Relaxed crystal structures

MnCo2As (I-4), relaxed in r2SCAN:
{"group": "I-4", "cell": {"a": 9.189, "c": 4.831}, "sites": [["Co", "8g", 0.0708, 0.1098, 0.2021], ["Mn", "8g", 0.3498, 0.0404, 0.9764], ["Co", "8g", 0.1604, 0.216, 0.757], ["As", "8g", 0.2831, 0.0546, 0.4767]]}

MnCo2As (I-4m2), relaxed in r2SCAN:
{"group": "I-4m2", "cell": {"a": 3.646, "c": 7.678}, "sites": [["As", "2a", 0, 0, 0], ["Co", "2b", 0, 0, 0.5], ["Mn", "2c", 0, 0.5, 0.25], ["Co", "2d", 0, 0.5, 0.75]]}
